Relaxed surfaces of Sc2O (Fd-3m)

Miller indices refer to the conventional cell with roughly a = 9.1 Å. A slab's termination, or an adsorbate's site, needn't be the most stable one. Unless it was free, the lattice is the bulk crystal's, which may come from another functional.

A (100) slab (12 O and 24 Sc atoms), relaxed in r2SCAN:
36
Lattice="6.406 0 0 0 6.406 0 0 0 26.3193" pbc="T T F"
O 1.602 1.61 7.384
O 1.602 4.796 7.384
Sc 0.118 0 7.541
Sc 3.085 0 7.541
Sc 0.084 3.203 7.584
Sc 3.119 3.203 7.584
Sc 1.602 1.625 9.689
Sc 1.602 4.781 9.689
Sc 4.805 1.692 9.769
O 0.022 3.203 9.771
O 3.181 3.203 9.771
Sc 4.805 4.714 9.769
O 4.805 1.614 12.016
Sc 3.263 3.203 11.963
Sc 6.346 3.203 11.963
O 4.805 4.792 12.016
Sc 3.286 0 12.081
Sc 6.323 0 12.081
Sc 4.805 1.519 14.238
Sc 4.805 4.887 14.238
O 0.012 0 14.304
O 3.191 0 14.304
Sc 1.602 1.542 14.356
Sc 1.602 4.864 14.356
O 1.602 1.623 16.548
O 1.602 4.783 16.548
Sc 0.091 0 16.551
Sc 3.112 0 16.551
Sc 0.024 3.203 16.63
Sc 3.179 3.203 16.63
Sc 1.602 1.685 18.735
Sc 1.602 4.721 18.735
Sc 4.805 1.72 18.778
Sc 4.805 4.686 18.778
O 0.009 3.203 18.936
O 3.194 3.203 18.936

A (311) slab (32 O and 64 Sc atoms), relaxed in r2SCAN:
96
Lattice="11.0956 0 0 3.6985 12.2666 0 0 0 25.8262" pbc="T T F"
O 5.034 6.846 7.788
Sc 6.639 7.961 8.148
Sc 4.8 1.846 8.171
Sc 10.231 1.935 8.242
Sc 5.756 5.029 8.151
Sc 12.094 8.062 8.239
Sc 7.599 11.144 8.169
Sc 11.154 4.999 8.292
Sc 13.003 11.136 8.296
O 0.963 3.06 8.775
O 1.903 6.091 8.759
O 2.831 9.2 8.751
O 3.727 12.262 8.768
O 7.454 6.118 8.912
O 9.298 12.249 8.855
Sc 1.786 1.131 9.347
Sc 3.67 7.26 9.259
Sc 2.707 4.17 9.424
Sc 4.563 10.366 9.427
Sc 7.36 1.076 9.57
Sc 8.348 4.232 9.605
Sc 9.245 7.194 9.6
Sc 10.163 10.364 9.565
O 10.155 5.305 10.214
O 11.968 11.443 10.206
Sc 10.158 0.228 10.807
Sc 4.608 0.284 10.832
Sc 11.124 3.386 10.814
Sc 12.031 6.37 10.795
Sc 12.965 9.517 10.789
Sc 5.622 3.316 10.891
Sc 7.467 9.464 10.886
Sc 6.557 6.386 10.95
O 1.897 4.447 11.486
O 3.734 10.581 11.488
O 6.469 1.36 11.599
O 7.423 4.462 11.601
O 8.337 7.513 11.596
O 9.258 10.627 11.594
Sc 3.675 5.528 12.248
Sc 9.231 5.585 12.21
Sc 4.621 8.697 12.242
Sc 5.508 11.64 12.249
Sc 11.048 11.719 12.18
Sc 8.252 2.529 12.286
Sc 2.788 2.585 12.257
Sc 10.088 8.668 12.28
O 4.628 3.622 12.915
O 6.468 9.76 12.911
Sc 12.104 4.714 13.547
Sc 13.939 10.852 13.54
Sc 5.588 1.741 13.577
Sc 11.143 1.662 13.647
Sc 6.474 4.684 13.585
Sc 12.96 7.797 13.616
Sc 7.421 7.854 13.578
Sc 8.308 10.796 13.569
O 1.838 2.755 14.233
O 2.758 5.869 14.23
O 3.673 8.92 14.225
O 4.627 12.022 14.228
O 7.362 2.801 14.338
O 9.199 8.934 14.34
Sc 3.629 3.918 14.941
Sc 4.539 6.996 14.876
Sc 5.474 10.066 14.936
Sc 2.789 0.831 14.994
Sc 8.334 0.887 15.019
Sc 9.226 3.865 15.037
Sc 10.16 7.012 15.031
Sc 11.067 9.996 15.012
O 10.223 1.939 15.62
O 12.036 8.077 15.612
Sc 12.947 6.188 16.226
Sc 13.843 9.15 16.222
Sc 0.037 0.039 16.257
Sc 0.933 3.018 16.262
Sc 6.533 3.016 16.399
Sc 8.389 9.212 16.402
Sc 9.31 12.251 16.48
Sc 7.426 6.121 16.567
O 3.642 7.264 16.914
O 1.797 1.133 16.971
O 7.369 1.12 17.058
O 8.265 4.182 17.075
O 9.192 7.291 17.067
O 10.133 10.322 17.051
Sc 9.188 2.246 17.53
Sc 11.037 8.383 17.534
Sc 10.097 5.32 17.587
Sc 11.96 11.447 17.584
Sc 3.496 2.238 17.657
Sc 4.456 5.42 17.679
Sc 5.34 8.353 17.675
Sc 6.295 11.536 17.655
O 6.062 6.535 18.038

A (111) slab (16 O and 32 Sc atoms), relaxed in r2SCAN:
48
Lattice="6.406 0 0 0 11.0956 0 0 0 25.361" pbc="T T F"
O 0.027 0.042 7.889
O 0.02 5.499 7.881
O 4.761 8.318 7.912
Sc 1.613 0.945 8.646
Sc 4.832 6.465 8.596
Sc 6.349 9.298 8.634
Sc 4.815 0.889 8.701
Sc 0.031 3.715 8.743
Sc 1.58 6.405 8.735
Sc 3.161 3.678 8.783
Sc 3.237 9.268 8.753
O 1.546 4.65 10.108
O 4.872 10.154 10.087
Sc 1.6 2.842 11.342
Sc 3.156 5.517 11.33
Sc 3.259 11.05 11.331
Sc 4.796 2.783 11.448
Sc 0.051 5.529 11.446
Sc 1.611 8.317 11.416
Sc 4.804 8.39 11.43
Sc 6.349 11.06 11.432
O 4.809 0.926 12.676
O 3.194 3.705 12.686
O 6.397 3.692 12.675
O 1.606 6.471 12.685
O 0.006 9.243 12.673
O 3.209 9.25 12.688
Sc 3.254 1.868 13.915
Sc 1.593 4.614 13.913
Sc 3.146 7.432 13.929
Sc 1.601 10.102 13.931
Sc 4.814 10.176 13.945
Sc 6.359 1.88 14.031
Sc 4.803 4.555 14.019
Sc 0.056 7.442 14.03
O 4.749 2.747 15.253
O 1.669 8.339 15.274
Sc 4.783 0.992 16.626
Sc 3.234 3.682 16.618
Sc 6.364 3.719 16.578
Sc 0.034 9.225 16.608
Sc 1.611 6.508 16.66
Sc 4.816 6.452 16.715
Sc 3.146 9.195 16.727
Sc 1.629 0.932 16.765
O 1.558 10.175 17.449
O 3.223 1.898 17.48
O 3.23 7.355 17.472

A (210) slab (24 O and 48 Sc atoms), relaxed in r2SCAN with the first 30 atoms held:
72
Lattice="9.0595 0 0 -4.5298 10.1288 0 0 0 27.1395" pbc="T T F"
O 0 2.026 11.523
Sc 2.217 1.962 11.544
Sc 6.842 2.089 11.502
Sc 0.047 7.069 11.459
O 2.265 7.09 11.523
Sc 4.482 7.111 11.586
Sc -0.047 4.03 12.472
O 6.795 4.052 12.536
O 4.53 9.116 12.536
Sc -2.312 9.18 12.514
Sc 4.577 4.073 12.599
Sc 2.312 9.052 12.557
Sc 0.047 0.992 13.485
O 2.265 1.013 13.549
Sc 2.312 6.141 13.527
O 4.53 6.077 13.549
Sc 4.482 1.034 13.612
Sc -2.312 6.014 13.57
Sc 6.747 3.102 14.54
Sc 4.482 8.082 14.498
Sc 2.312 2.975 14.583
O 4.53 3.039 14.561
Sc 0.047 8.124 14.625
O 2.265 8.103 14.561
Sc 4.577 5.043 15.511
O 4.53 0 15.574
Sc 2.312 0.064 15.553
O -2.265 5.064 15.574
Sc -0.047 5.086 15.638
Sc 2.217 10.065 15.596
Sc 6.624 4.149 7.573
Sc 2.433 4.274 7.595
O 4.561 4.429 7.576
Sc 2.461 0.965 8.427
Sc 6.543 1.14 8.366
O 2.28 6.229 8.457
O 4.505 1.124 8.646
Sc 0.077 6.077 8.602
Sc 4.483 6.228 8.58
Sc 4.466 3.152 9.444
Sc -0.03 3.094 9.459
O 6.763 3.057 9.486
Sc -2.141 8.131 9.53
O 0.016 8.064 9.505
Sc 2.19 8.081 9.548
Sc 0.047 0.006 10.483
O 2.277 0.015 10.466
Sc -2.197 5.022 10.53
O 0.004 5.055 10.533
Sc 2.217 5.128 10.511
Sc -0.005 10.068 10.467
Sc 4.453 1.978 16.531
Sc 0.014 2.034 16.606
O 2.252 2.035 16.57
Sc -2.284 7.086 16.619
O -0.043 7.082 16.681
Sc 2.237 7.171 16.663
Sc 0.067 9.142 17.523
Sc 6.795 3.97 17.607
O -0.005 4.076 17.625
O 2.249 9.16 17.6
Sc 4.419 9.186 17.577
Sc 2.249 3.99 17.676
Sc 2.183 0.905 18.441
O -2.272 5.921 18.414
Sc 6.868 0.965 18.542
O 0.006 0.934 18.639
Sc -0.214 6.016 18.639
Sc 4.775 6.026 18.758
O 2.264 2.721 19.5
Sc 0.141 2.891 19.47
Sc 4.305 2.821 19.662
